Relaxed structures from a DFT study of these cases:
- Cu in place of one Mo atom 1.2 Å below the Si-terminated hexagonal MoSi2(10-11) surface
- Cu in place of one Mo atom 1.7 Å below the Si-terminated hexagonal MoSi2(10-11) surface
- Cu in place of one Mo atom 2.4 Å below the Si-terminated hexagonal MoSi2(10-11) surface
- Cu in place of one Mo atom 4.6 Å below the Si-terminated hexagonal MoSi2(10-11) surface

They can include metastable forms, forms that only their symmetry keeps from distorting, and reference structures, such as a clean host or a free molecule. Many lattices were held, and may come from another functional. Learned potentials proposed many of the starting structures, and made any amorphous part.

A slab (1 Cu, 17 Mo and 40 Si atoms), relaxed in rev-vdW-DF2 with the first 18 atoms held:
58
Lattice="8.0505 0 0 -2.6412 8.8361 0 0 0 23.8" pbc="T T F"
Si 4.406 2.539 5.5
Si 6.859 3.272 5.518
Si 3.085 6.957 5.5
Si 5.538 7.69 5.518
Si 1.932 0.578 6.096
Si 0.611 4.996 6.096
Mo 4.406 0.114 6.648
Si 6.879 0.835 6.639
Mo 3.085 4.532 6.648
Si 5.559 5.253 6.639
Mo 0.622 2.592 7.217
Mo -0.699 7.01 7.217
Si 3.085 2.107 7.795
Mo 5.548 2.862 7.786
Si 1.764 6.525 7.795
Mo 4.228 7.28 7.786
Si 0.632 0.189 8.338
Si -0.689 4.607 8.338
Si 5.505 0.471 8.891
Si 1.748 4.178 8.868
Si 4.187 4.899 8.892
Si 0.432 8.586 8.871
Si 7.314 2.179 9.495
Si 5.991 6.607 9.506
Si 4.217 2.448 10.03
Si 2.897 6.854 10.039
Mo 1.732 1.716 10.081
Mo 0.407 6.139 10.07
Mo 5.987 4.219 10.622
Mo 4.666 8.622 10.607
Mo 4.197 0.046 11.183
Si 0.395 3.708 11.2
Mo 2.868 4.456 11.185
Si -0.907 8.137 11.222
Si 5.972 1.789 11.728
Si 4.658 6.221 11.782
Si 0.343 1.314 12.326
Si 2.9 2.11 12.327
Si -0.961 5.78 12.333
Si 1.528 6.518 12.359
Si 4.635 3.837 12.998
Si 3.298 8.237 13.006
Mo -0.967 3.301 13.401
Mo -2.25 7.811 13.431
Si 1.523 4.078 13.461
Si 0.184 8.466 13.543
Mo 4.613 1.391 14.05
Mo 3.33 5.802 14.063
Cu 1.552 1.756 14.436
Mo 0.171 6.01 14.521
Si 7.097 0.985 14.671
Si 5.774 5.231 14.884
Si 3.295 3.401 15.218
Si 1.916 7.814 15.199
Si 4.452 7.607 15.748
Si 5.905 2.963 15.806
Si 0.278 3.599 15.765
Si -1.289 7.344 15.94

A slab (1 Cu, 17 Mo and 40 Si atoms), relaxed in rev-vdW-DF2 with the first 18 atoms held:
58
Lattice="8.0505 0 0 -2.6412 8.8361 0 0 0 23.8" pbc="T T F"
Si 4.406 2.539 5.5
Si 6.859 3.272 5.518
Si 3.085 6.957 5.5
Si 5.538 7.69 5.518
Si 1.932 0.578 6.096
Si 0.611 4.996 6.096
Mo 4.406 0.114 6.648
Si 6.879 0.835 6.639
Mo 3.085 4.532 6.648
Si 5.559 5.253 6.639
Mo 0.622 2.592 7.217
Mo -0.699 7.01 7.217
Si 3.085 2.107 7.795
Mo 5.548 2.862 7.786
Si 1.764 6.525 7.795
Mo 4.228 7.28 7.786
Si 0.632 0.189 8.338
Si -0.689 4.607 8.338
Si 5.5 0.479 8.889
Si 1.749 4.17 8.882
Si 4.179 4.9 8.891
Si 0.427 8.592 8.873
Si 7.317 2.188 9.501
Si 5.998 6.61 9.492
Si 4.209 2.441 10.046
Si 2.878 6.863 10.043
Mo 1.738 1.72 10.086
Mo 0.403 6.131 10.06
Mo 5.972 4.207 10.603
Mo 4.665 8.633 10.617
Mo 4.195 0.032 11.176
Si 0.395 3.713 11.234
Mo 2.858 4.489 11.204
Si -0.901 8.124 11.236
Si 5.965 1.787 11.737
Si 4.691 6.21 11.676
Si 0.354 1.357 12.344
Si 2.812 2.098 12.399
Si -0.986 5.752 12.363
Si 1.466 6.481 12.359
Si 3.326 8.252 12.959
Si 4.565 3.833 13.068
Mo 7.022 3.35 13.395
Mo -2.288 7.732 13.385
Si 1.49 4.09 13.58
Si 0.186 8.467 13.587
Cu 3.334 5.843 13.855
Mo 4.676 1.329 14.023
Mo 0.178 6.077 14.548
Mo 1.434 1.688 14.574
Si 7.111 0.921 14.727
Si 5.856 5.413 14.956
Si 2.065 7.743 15.213
Si 3.365 3.124 15.331
Si 5.798 3.02 15.789
Si 0.129 3.667 15.753
Si 4.578 7.273 15.829
Si -1.199 8.126 15.771

A slab (1 Cu, 17 Mo and 40 Si atoms), relaxed in rev-vdW-DF2 with the first 18 atoms held:
58
Lattice="8.0505 0 0 -2.6412 8.8361 0 0 0 23.8" pbc="T T F"
Si 4.406 2.539 5.5
Si 6.859 3.272 5.518
Si 3.085 6.957 5.5
Si 5.538 7.69 5.518
Si 1.932 0.578 6.096
Si 0.611 4.996 6.096
Mo 4.406 0.114 6.648
Si 6.879 0.835 6.639
Mo 3.085 4.532 6.648
Si 5.559 5.253 6.639
Mo 0.622 2.592 7.217
Mo -0.699 7.01 7.217
Si 3.085 2.107 7.795
Mo 5.548 2.862 7.786
Si 1.764 6.525 7.795
Mo 4.228 7.28 7.786
Si 0.632 0.189 8.338
Si -0.689 4.607 8.338
Si 5.5 0.478 8.887
Si 1.748 4.168 8.876
Si 4.177 4.902 8.893
Si 0.425 8.59 8.874
Si 7.309 2.187 9.506
Si 5.981 6.601 9.513
Si 4.211 2.43 10.05
Si 2.884 6.859 10.047
Mo 1.735 1.721 10.08
Mo 0.408 6.135 10.061
Mo 5.965 4.203 10.597
Mo 4.659 8.638 10.621
Mo 4.192 0.032 11.182
Si 0.383 3.712 11.226
Mo 2.843 4.486 11.205
Si -0.908 8.116 11.215
Si 4.647 6.199 11.747
Si 5.946 1.779 11.757
Si 0.331 1.372 12.334
Si -0.969 5.768 12.326
Si 2.798 2.101 12.398
Si 1.553 6.428 12.4
Si 3.311 8.207 12.998
Si 4.521 3.869 13.069
Mo 7.005 3.36 13.387
Mo -2.279 7.732 13.379
Si 0.169 8.473 13.515
Si 1.505 4.108 13.576
Mo 4.645 1.352 14.04
Mo 0.158 6.067 14.537
Mo 1.403 1.664 14.557
Si 7.086 0.879 14.781
Si 5.771 5.466 14.814
Cu 3.003 5.586 15.02
Si 1.902 7.816 15.204
Si 3.273 3.161 15.338
Si 0.126 3.646 15.74
Si 5.808 3.093 15.768
Si 4.562 7.389 15.825
Si -1.176 8.093 15.751

A slab (1 Cu, 17 Mo and 40 Si atoms), relaxed in rev-vdW-DF2 with the first 18 atoms held:
58
Lattice="8.0505 0 0 -2.6412 8.8361 0 0 0 23.8" pbc="T T F"
Si 4.406 2.539 5.5
Si 6.859 3.272 5.518
Si 3.085 6.957 5.5
Si 5.538 7.69 5.518
Si 1.932 0.578 6.096
Si 0.611 4.996 6.096
Mo 4.406 0.114 6.648
Si 6.879 0.835 6.639
Mo 3.085 4.532 6.648
Si 5.559 5.253 6.639
Mo 0.622 2.592 7.217
Mo -0.699 7.01 7.217
Si 3.085 2.107 7.795
Mo 5.548 2.862 7.786
Si 1.764 6.525 7.795
Mo 4.228 7.28 7.786
Si 0.632 0.189 8.338
Si -0.689 4.607 8.338
Si 5.495 0.467 8.894
Si 1.755 4.181 8.851
Si 4.19 4.887 8.893
Si 0.425 8.592 8.866
Si 7.298 2.172 9.499
Si 5.983 6.61 9.512
Si 4.206 2.434 10.043
Si 2.895 6.862 10.046
Mo 1.718 1.713 10.075
Mo 0.4 6.131 10.066
Mo 4.656 8.632 10.641
Mo 5.987 4.196 10.69
Si 0.427 3.718 11.12
Mo 4.19 0.029 11.175
Mo 2.846 4.464 11.167
Si -0.906 8.126 11.216
Si 5.933 1.783 11.798
Si 4.659 6.176 11.768
Si 0.395 1.309 12.328
Si -0.943 5.812 12.342
Si 2.832 2.097 12.362
Si 1.532 6.512 12.383
Si 4.657 3.812 12.951
Si 3.322 8.266 13.001
Cu -0.81 3.374 13.271
Mo -2.278 7.737 13.397
Si 1.584 4.094 13.533
Si 0.207 8.486 13.52
Mo 4.672 1.394 14.014
Mo 3.391 5.786 14.009
Mo 1.468 1.669 14.511
Mo 0.178 6.059 14.529
Si 7.148 0.796 14.864
Si 5.785 5.592 15.062
Si 3.304 3.376 15.171
Si 1.995 7.729 15.158
Si 5.914 3.103 15.501
Si 0.201 3.647 15.611
Si -1.109 8.045 15.744
Si 4.489 7.457 15.866

A slab (1 Cu, 17 Mo and 40 Si atoms), relaxed in rev-vdW-DF2 with the first 18 atoms held:
58
Lattice="8.0505 0 0 -2.6412 8.8361 0 0 0 23.8" pbc="T T F"
Si 4.406 2.539 5.5
Si 6.859 3.272 5.518
Si 3.085 6.957 5.5
Si 5.538 7.69 5.518
Si 1.932 0.578 6.096
Si 0.611 4.996 6.096
Mo 4.406 0.114 6.648
Si 6.879 0.835 6.639
Mo 3.085 4.532 6.648
Si 5.559 5.253 6.639
Mo 0.622 2.592 7.217
Mo -0.699 7.01 7.217
Si 3.085 2.107 7.795
Mo 5.548 2.862 7.786
Si 1.764 6.525 7.795
Mo 4.228 7.28 7.786
Si 0.632 0.189 8.338
Si -0.689 4.607 8.338
Si 5.507 0.463 8.887
Si 1.728 4.15 8.878
Si 4.231 4.915 8.86
Si 0.43 8.605 8.858
Si 7.319 2.178 9.503
Si 6.014 6.612 9.506
Si 4.251 2.402 10.014
Si 2.878 6.881 10.029
Mo 1.757 1.768 10.073
Mo 0.41 6.12 10.102
Mo 5.96 4.205 10.624
Mo 4.668 8.624 10.618
Cu 2.935 4.376 11.094
Mo 4.187 0.047 11.177
Si 0.406 3.772 11.176
Si -0.912 8.127 11.237
Si 5.979 1.807 11.745
Si 4.627 6.176 11.795
Si 0.366 1.362 12.327
Si 2.803 2.074 12.384
Si -0.955 5.783 12.352
Si 1.487 6.559 12.416
Si 4.692 3.876 12.987
Si 3.314 8.259 13.008
Mo -0.916 3.361 13.36
Mo -2.297 7.764 13.391
Si 0.189 8.504 13.552
Si 1.49 4.099 13.672
Mo 4.658 1.425 13.993
Mo 3.36 5.824 14.017
Mo 1.471 1.677 14.539
Mo 0.156 6.115 14.577
Si 7.121 0.926 14.782
Si 5.811 5.409 14.835
Si 3.342 3.347 15.139
Si 1.985 7.824 15.17
Si 5.864 3.078 15.701
Si 0.157 3.647 15.784
Si 4.513 7.488 15.768
Si -1.17 8.064 15.762
